Relaxed structures from a DFT study of Pt on Si's site at the 90° Shockley partial in Si (Fd-3m)

They can include metastable forms and reference structures, such as a clean host or a free molecule. Learned potentials proposed many of the starting structures, and made any amorphous part.

The defect in the dipole's cell (PtSi575), relaxed in r2SCAN:
576
Lattice="18.8602 -18.9094 0.0129 21.0645 18.9094 -0.0214 0 0 15.3992" pbc="T T T"
Si 19.64 -16.15 0.018
Si 21.828 -15.348 0.021
Si 15.071 -12.998 0.013
Si 21.738 -12.992 0.017
Si 17.293 -12.203 0.017
Si 23.923 -12.163 0.019
Si 10.549 -9.868 0.014
Si 17.263 -9.837 0.014
Si 23.898 -9.823 0.017
Si 19.489 -9.052 0.015
Si 26.106 -9.044 0.002
Si 19.518 -6.692 0.016
Si 26.128 -6.707 0.021
Si 8.259 -5.884 0.009
Si 15.071 -5.895 0.006
Si 21.746 -5.903 0.016
Si 15.171 -3.529 0.004
Si 21.866 -3.546 0.002
Si 3.676 -2.757 0.018
Si 17.447 -2.757 0.001
Si 17.741 -0.407 0.012
Si 1.079 0.396 0.028
Si 20.261 2.747 0.003
Si 34.015 2.701 0.008
Si 7.339 2.791 0.004
Si 13.744 2.897 0.019
Si 29.332 3.418 0.032
Si 22.511 3.541 -0.002
Si 36.224 3.547 0.001
Si 15.954 3.604 0.008
Si 29.362 5.819 0.013
Si 16.016 5.939 0.013
Si 22.618 5.9 0
Si 31.608 6.638 -0.005
Si 11.648 6.734 -0.005
Si 18.226 6.71 0.003
Si 24.863 6.675 -0.003
Si 24.893 9.043 -0.002
Si 11.649 9.053 0.012
Si 18.248 9.056 0.007
Si 13.854 9.816 0.038
Si 20.455 9.849 -0.003
Si 27.128 9.827 0.01
Si 20.42 12.205 -0.004
Si 27.102 12.203 -0.001
Si 16.024 12.938 -0.004
Si 22.628 12.996 -0.008
Si 22.531 15.355 -0.012
Si 28.345 -5.958 0.084
Si 28.399 -3.616 0.124
Si 3.346 -0.397 0.08
Si 7.628 0.428 0.073
Si 13.837 12.147 0.078
Si 30.605 -2.869 0.177
Si 13.348 0.614 0.264
Si 31.134 -0.621 0.651
Si 11.135 0.617 1.257
Si 33.337 -0.609 1.657
Si 11.72 -3.423 1.806
Si 10.578 2.868 1.764
Si 16.323 -16.148 1.939
Si 18.524 -15.346 1.943
Si 18.422 -12.989 1.939
Si 25.024 -12.961 1.929
Si 13.897 -12.255 1.936
Si 20.63 -12.198 1.94
Si 13.894 -9.863 1.93
Si 20.597 -9.842 1.937
Si 27.188 -9.825 1.922
Si 16.134 -9.062 1.94
Si 9.431 -9.043 1.94
Si 22.805 -9.043 1.942
Si 16.167 -6.685 1.943
Si 22.833 -6.694 1.94
Si 9.435 -6.637 1.929
Si 18.414 -5.907 1.941
Si 25.048 -5.913 1.94
Si 11.688 -5.823 1.869
Si 25.139 -3.562 1.932
Si 4.829 -3.534 1.948
Si 18.522 -3.543 1.937
Si 33.755 -2.897 1.93
Si 20.775 -2.752 1.922
Si 14.059 -2.699 1.908
Si 21.048 -0.4 1.908
Si 27.612 -0.427 1.863
Si 23.319 0.386 1.853
Si 37.705 0.401 1.909
Si 23.622 2.736 1.909
Si 4.074 2.76 1.936
Si 16.967 2.755 1.938
Si 32.733 3.384 1.925
Si 19.193 3.546 1.931
Si 25.918 3.48 1.892
Si 6.226 3.606 1.909
Si 12.713 3.728 1.928
Si 32.721 5.799 1.917
Si 19.296 5.902 1.929
Si 25.99 5.861 1.906
Si 12.737 6.034 1.943
Si 14.952 6.734 1.942
Si 21.521 6.698 1.924
Si 8.342 6.763 1.872
Si 28.267 9.026 1.933
Si 21.554 9.058 1.925
Si 17.155 9.846 1.934
Si 23.778 9.849 1.919
Si 17.12 12.189 1.934
Si 23.753 12.213 1.92
Si 19.31 12.988 1.924
Si 25.977 13.008 1.924
Si 19.202 15.338 1.908
Si 21.389 16.142 1.911
Si 21.077 18.501 1.923
Si 29.41 -9.113 1.95
Si 29.409 -6.799 1.981
Si 31.597 -6.019 2.037
Si 27.347 -2.778 1.987
Si 7.055 -2.706 1.957
Si 14.529 -0.369 2.011
Si 4.477 0.413 2.001
Si 16.748 0.401 1.96
Si 30.384 2.643 2.021
Si 28.251 6.624 1.951
Si 14.958 9.06 1.957
Si 31.589 -3.695 2.104
Si 6.79 -0.339 2.108
Si 29.81 0.337 2.308
Si 11.235 -0.34 3.465
Si 34.251 0.336 3.672
Si 26.508 0.382 3.748
Si 9.468 3.683 3.7
Si 12.777 -9.031 3.846
Si 12.794 -6.631 3.825
Si 28.339 -3.739 3.843
Si 21.844 -3.549 3.849
Si 24.066 -2.758 3.845
Si 10.66 -2.647 3.755
Si 24.294 -0.403 3.815
Si 36.564 -0.418 3.781
Si 1.099 0.403 3.844
Si 33.986 2.702 3.823
Si 13.684 2.787 3.837
Si 22.524 3.541 3.835
Si 36.21 3.531 3.833
Si 22.629 5.905 3.841
Si 9.451 6.007 3.774
Si 24.874 6.689 3.827
Si 24.909 9.064 3.836
Si 27.15 9.859 3.85
Si 27.146 12.252 3.844
Si 22.619 12.984 3.846
Si 22.51 15.341 3.84
Si 18.111 16.146 3.837
Si 19.646 -16.147 3.869
Si 21.832 -15.343 3.872
Si 15.065 -13.012 3.857
Si 21.734 -12.992 3.865
Si 17.288 -12.214 3.862
Si 23.926 -12.195 3.863
Si 10.549 -9.871 3.861
Si 23.891 -9.852 3.863
Si 17.263 -9.848 3.861
Si 19.488 -9.06 3.862
Si 26.09 -9.071 3.851
Si 19.521 -6.7 3.86
Si 26.093 -6.744 3.864
Si 28.308 -6.045 3.886
Si 15.056 -5.869 3.866
Si 21.745 -5.904 3.862
Si 8.322 -5.803 3.863
Si 34.824 -3.613 3.88
Si 15.13 -3.491 3.869
Si 8.309 -3.388 3.854
Si 3.648 -2.767 3.864
Si 17.425 -2.742 3.864
Si 3.332 -0.406 3.87
Si 17.724 -0.393 3.92
Si 13.431 0.428 3.905
Si 19.995 0.397 3.866
Si 20.273 2.748 3.85
Si 26.983 2.707 3.859
Si 7.295 2.893 3.86
Si 15.903 3.552 3.861
Si 29.356 5.821 3.908
Si 15.994 5.903 3.866
Si 31.609 6.634 3.85
Si 18.209 6.688 3.855
Si 11.645 6.768 3.866
Si 18.237 9.038 3.855
Si 11.643 9.085 3.881
Si 13.859 9.812 3.888
Si 20.445 9.838 3.852
Si 13.845 12.133 3.923
Si 20.412 12.194 3.85
Si 16.021 12.954 3.869
Si 30.467 -2.872 4.025
Si 29.322 3.423 3.967
Si 7.703 0.603 4.126
Si 29.908 -0.618 4.513
Si 9.907 0.608 5.127
Si 27.69 -0.601 5.487
Si 10.445 2.853 5.634
Si 11.712 -3.433 5.74
Si 27.289 -2.882 5.695
Si 33.413 -0.431 5.706
Si 37.693 0.394 5.702
Si 8.357 6.75 5.723
Si 21.099 18.509 5.742
Si 16.299 -16.156 5.784
Si 18.507 -15.356 5.792
Si 18.413 -12.997 5.791
Si 25.023 -12.943 5.802
Si 13.941 -12.206 5.782
Si 20.622 -12.207 5.791
Si 20.589 -9.851 5.79
Si 13.917 -9.83 5.77
Si 27.196 -9.826 5.772
Si 22.796 -9.058 5.786
Si 29.4 -9.062 5.811
Si 9.43 -9.046 5.787
Si 16.153 -9.046 5.783
Si 16.184 -6.679 5.781
Si 22.818 -6.712 5.788
Si 29.396 -6.741 5.837
Si 9.434 -6.645 5.785
Si 18.429 -5.904 5.785
Si 25.028 -5.94 5.785
Si 11.682 -5.831 5.764
Si 4.814 -3.552 5.779
Si 25.087 -3.605 5.77
Si 18.533 -3.545 5.779
Si 33.708 -2.793 5.778
Si 7.025 -2.709 5.771
Si 14.021 -2.694 5.82
Si 20.782 -2.749 5.777
Si 21.063 -0.399 5.784
Si 4.316 0.408 5.822
Si 16.592 0.406 5.846
Si 23.3 0.408 5.762
Si 16.957 2.748 5.787
Si 4.079 2.773 5.785
Si 23.599 2.758 5.771
Si 19.192 3.538 5.775
Si 32.859 3.507 5.78
Si 6.236 3.631 5.804
Si 12.656 3.591 5.765
Si 25.866 3.554 5.753
Si 12.699 5.939 5.783
Si 19.297 5.897 5.778
Si 25.968 5.912 5.763
Si 32.785 5.881 5.771
Si 14.916 6.694 5.792
Si 21.525 6.687 5.771
Si 28.229 6.666 5.802
Si 14.936 9.032 5.81
Si 21.556 9.048 5.773
Si 28.259 9.051 5.783
Si 17.143 9.816 5.783
Si 23.782 9.831 5.769
Si 17.119 12.158 5.781
Si 23.75 12.197 5.767
Si 19.303 12.987 5.774
Si 25.971 12.993 5.769
Si 19.207 15.344 5.771
Si 21.396 16.146 5.769
Si 31.601 -6.003 5.853
Si 31.587 -3.68 5.893
Si 6.526 -0.373 5.885
Si 14.268 -0.333 5.949
Si 30.635 2.681 5.876
Si 31.227 0.372 6.159
Si 9.813 -0.372 7.312
Si 26.762 0.389 7.476
Si 28.389 -3.566 7.606
Si 10.408 -2.681 7.598
Si 24.457 -0.401 7.624
Si 34.513 0.37 7.597
Si 27.02 2.732 7.63
Si 9.465 3.681 7.593
Si 19.641 -16.148 7.718
Si 21.829 -15.345 7.72
Si 15.073 -12.995 7.713
Si 21.74 -12.988 7.716
Si 17.294 -12.2 7.717
Si 23.925 -12.156 7.717
Si 10.551 -9.863 7.714
Si 17.266 -9.835 7.714
Si 23.903 -9.814 7.714
Si 12.787 -9.051 7.697
Si 19.492 -9.049 7.715
Si 26.109 -9.029 7.695
Si 12.816 -6.665 7.675
Si 19.527 -6.688 7.716
Si 26.133 -6.689 7.71
Si 8.259 -5.883 7.709
Si 15.073 -5.895 7.707
Si 21.756 -5.897 7.715
Si 28.337 -5.904 7.748
Si 34.786 -3.632 7.693
Si 8.184 -3.51 7.699
Si 15.173 -3.529 7.707
Si 21.86 -3.539 7.703
Si 3.677 -2.757 7.72
Si 17.448 -2.756 7.708
Si 24.096 -2.746 7.696
Si 17.742 -0.407 7.714
Si 36.721 -0.411 7.661
Si 1.08 0.398 7.728
Si 19.981 0.397 7.693
Si 20.263 2.746 7.705
Si 34.016 2.705 7.709
Si 7.34 2.794 7.705
Si 13.745 2.896 7.722
Si 29.335 3.437 7.733
Si 22.513 3.542 7.702
Si 36.225 3.549 7.702
Si 15.955 3.605 7.71
Si 29.365 5.833 7.715
Si 16.017 5.94 7.715
Si 22.619 5.901 7.702
Si 9.441 6.005 7.651
Si 31.611 6.646 7.694
Si 18.228 6.71 7.705
Si 24.864 6.675 7.703
Si 11.639 6.764 7.704
Si 24.893 9.043 7.702
Si 11.631 9.095 7.725
Si 18.248 9.056 7.709
Si 13.847 9.826 7.734
Si 20.456 9.848 7.699
Si 27.129 9.827 7.711
Si 20.421 12.204 7.698
Si 27.103 12.204 7.7
Si 16.015 12.943 7.696
Si 22.63 12.994 7.694
Si 22.533 15.354 7.693
Si 18.088 16.133 7.694
Si 30.598 -2.853 7.842
Si 3.346 -0.397 7.781
Si 7.629 0.43 7.773
Si 13.823 12.155 7.766
Si 13.35 0.613 7.966
Si 31.133 -0.608 8.342
Si 11.135 0.618 8.957
Si 33.329 -0.604 9.355
Si 11.721 -3.424 9.507
Si 27.394 -2.684 9.453
Si 27.596 -0.354 9.5
Si 10.578 2.87 9.464
Si 16.325 -16.145 9.639
Si 18.526 -15.342 9.643
Si 18.426 -12.985 9.639
Si 25.027 -12.951 9.628
Si 13.897 -12.254 9.636
Si 20.634 -12.192 9.639
Si 13.895 -9.862 9.629
Si 20.606 -9.836 9.637
Si 27.189 -9.805 9.619
Si 16.135 -9.061 9.64
Si 9.431 -9.042 9.641
Si 22.815 -9.031 9.64
Si 16.17 -6.685 9.643
Si 22.855 -6.68 9.64
Si 9.435 -6.637 9.63
Si 18.418 -5.906 9.64
Si 25.072 -5.886 9.636
Si 11.688 -5.824 9.57
Si 4.832 -3.534 9.648
Si 18.53 -3.543 9.643
Si 25.189 -3.537 9.614
Si 33.707 -2.896 9.637
Si 20.786 -2.754 9.632
Si 14.059 -2.7 9.61
Si 21.053 -0.402 9.61
Si 23.326 0.385 9.556
Si 37.707 0.403 9.611
Si 23.625 2.734 9.613
Si 4.077 2.765 9.635
Si 16.969 2.755 9.638
Si 32.733 3.386 9.624
Si 19.195 3.545 9.632
Si 25.921 3.478 9.606
Si 6.228 3.614 9.608
Si 12.712 3.733 9.626
Si 32.721 5.801 9.616
Si 19.299 5.9 9.63
Si 25.991 5.858 9.617
Si 12.734 6.042 9.639
Si 14.95 6.74 9.64
Si 21.523 6.696 9.626
Si 8.345 6.779 9.571
Si 28.267 9.027 9.634
Si 21.556 9.056 9.626
Si 17.152 9.848 9.632
Si 23.781 9.845 9.624
Si 17.114 12.191 9.632
Si 23.755 12.21 9.623
Si 19.306 12.989 9.624
Si 25.978 13.008 9.625
Si 19.202 15.339 9.615
Si 21.389 16.144 9.615
Si 21.079 18.504 9.625
Si 29.387 -9.032 9.664
Si 29.364 -6.685 9.712
Si 31.587 -6.017 9.728
Si 7.056 -2.705 9.656
Si 14.531 -0.372 9.711
Si 4.479 0.417 9.701
Si 16.75 0.401 9.661
Si 30.386 2.642 9.72
Si 28.251 6.626 9.654
Si 14.952 9.067 9.653
Si 31.519 -3.701 9.795
Si 6.791 -0.338 9.808
Si 29.795 0.34 9.993
Si 11.234 -0.341 11.164
Pt 28.157 -3.62 11.44
Si 34.246 0.334 11.371
Si 9.468 3.687 11.399
Si 12.777 -9.033 11.546
Si 12.794 -6.632 11.525
Si 24.12 -2.77 11.546
Si 10.659 -2.648 11.454
Si 24.302 -0.416 11.517
Si 36.559 -0.417 11.479
Si 26.526 0.329 11.455
Si 1.102 0.408 11.544
Si 33.985 2.701 11.522
Si 13.685 2.785 11.531
Si 22.527 3.537 11.539
Si 36.209 3.531 11.533
Si 22.63 5.901 11.544
Si 9.45 6.012 11.471
Si 24.878 6.68 11.538
Si 24.911 9.057 11.542
Si 20.411 12.194 11.548
Si 27.146 12.251 11.545
Si 22.618 12.985 11.544
Si 22.514 15.342 11.539
Si 18.09 16.145 11.535
Si 19.651 -16.141 11.568
Si 21.837 -15.334 11.571
Si 15.064 -13.012 11.556
Si 21.742 -12.981 11.565
Si 17.289 -12.213 11.561
Si 23.936 -12.177 11.562
Si 10.548 -9.873 11.561
Si 17.265 -9.848 11.56
Si 23.907 -9.827 11.563
Si 19.491 -9.059 11.561
Si 26.114 -9.038 11.553
Si 19.528 -6.699 11.559
Si 26.12 -6.692 11.575
Si 15.056 -5.87 11.565
Si 21.754 -5.904 11.56
Si 8.322 -5.804 11.563
Si 34.795 -3.615 11.576
Si 15.132 -3.492 11.57
Si 21.881 -3.55 11.551
Si 8.31 -3.388 11.554
Si 3.651 -2.766 11.563
Si 17.427 -2.744 11.566
Si 3.333 -0.404 11.569
Si 17.727 -0.394 11.621
Si 13.431 0.427 11.603
Si 20 0.394 11.568
Si 20.275 2.746 11.552
Si 26.993 2.669 11.569
Si 7.295 2.895 11.559
Si 15.903 3.554 11.558
Si 29.356 5.815 11.608
Si 15.993 5.905 11.562
Si 31.607 6.63 11.551
Si 18.209 6.688 11.553
Si 11.64 6.783 11.557
Si 18.237 9.038 11.552
Si 11.634 9.106 11.57
Si 13.855 9.818 11.586
Si 20.445 9.838 11.551
Si 27.15 9.858 11.552
Si 13.834 12.14 11.621
Si 16.013 12.953 11.566
Si 28.33 -5.908 11.699
Si 30.35 -2.949 11.73
Si 29.322 3.413 11.668
Si 7.703 0.605 11.824
Si 29.888 -0.663 12.187
Si 9.907 0.609 12.825
Si 27.692 -0.729 13.178
Si 10.445 2.853 13.331
Si 11.71 -3.434 13.439
Si 33.404 -0.438 13.403
Si 37.692 0.394 13.4
Si 8.356 6.75 13.422
Si 21.099 18.512 13.439
Si 16.298 -16.156 13.483
Si 18.507 -15.357 13.491
Si 18.412 -12.999 13.49
Si 25.023 -12.942 13.501
Si 13.937 -12.212 13.481
Si 20.621 -12.209 13.491
Si 20.587 -9.855 13.489
Si 13.914 -9.834 13.47
Si 27.196 -9.826 13.474
Si 22.794 -9.065 13.488
Si 29.403 -9.079 13.517
Si 9.429 -9.049 13.487
Si 16.15 -9.049 13.482
Si 16.183 -6.681 13.479
Si 22.807 -6.723 13.492
Si 9.434 -6.647 13.484
Si 25.014 -5.962 13.498
Si 18.429 -5.906 13.482
Si 11.681 -5.832 13.463
Si 4.816 -3.551 13.478
Si 25.128 -3.64 13.478
Si 18.542 -3.547 13.477
Si 27.387 -3.049 13.545
Si 20.796 -2.754 13.472
Si 33.665 -2.802 13.468
Si 7.025 -2.708 13.47
Si 14.019 -2.695 13.518
Si 21.069 -0.404 13.486
Si 4.317 0.409 13.521
Si 16.591 0.407 13.544
Si 23.309 0.396 13.463
Si 16.956 2.749 13.485
Si 23.603 2.746 13.473
Si 4.079 2.774 13.484
Si 19.191 3.538 13.474
Si 25.878 3.515 13.466
Si 32.852 3.493 13.48
Si 6.236 3.632 13.503
Si 12.658 3.588 13.456
Si 12.702 5.934 13.467
Si 19.296 5.897 13.476
Si 25.975 5.884 13.471
Si 32.779 5.871 13.471
Si 14.916 6.695 13.488
Si 21.524 6.687 13.47
Si 28.229 6.659 13.503
Si 14.937 9.034 13.506
Si 21.555 9.048 13.472
Si 28.258 9.046 13.483
Si 17.144 9.816 13.479
Si 23.781 9.833 13.468
Si 17.118 12.157 13.476
Si 23.749 12.199 13.466
Si 19.302 12.987 13.47
Si 25.971 12.993 13.468
Si 19.205 15.345 13.461
Si 21.395 16.148 13.463
Si 29.406 -6.758 13.567
Si 31.608 -6.02 13.571
Si 31.529 -3.701 13.594
Si 6.526 -0.373 13.583
Si 14.267 -0.333 13.647
Si 30.627 2.656 13.571
Si 31.212 0.335 13.847
Si 9.813 -0.372 15.011
Si 26.78 0.288 15.199
Si 10.408 -2.681 15.296
Si 24.455 -0.42 15.33
Si 34.509 0.365 15.293
Si 27.03 2.665 15.341
Si 9.464 3.676 15.291
Si 9.442 5.999 15.348
Si 12.785 -9.054 15.396
Si 12.815 -6.667 15.374
Si 34.786 -3.637 15.372
Si 8.184 -3.51 15.398
Si 24.108 -2.761 15.393
Si 36.719 -0.412 15.357
Si 19.98 0.397 15.389
Si 18.087 16.132 15.379
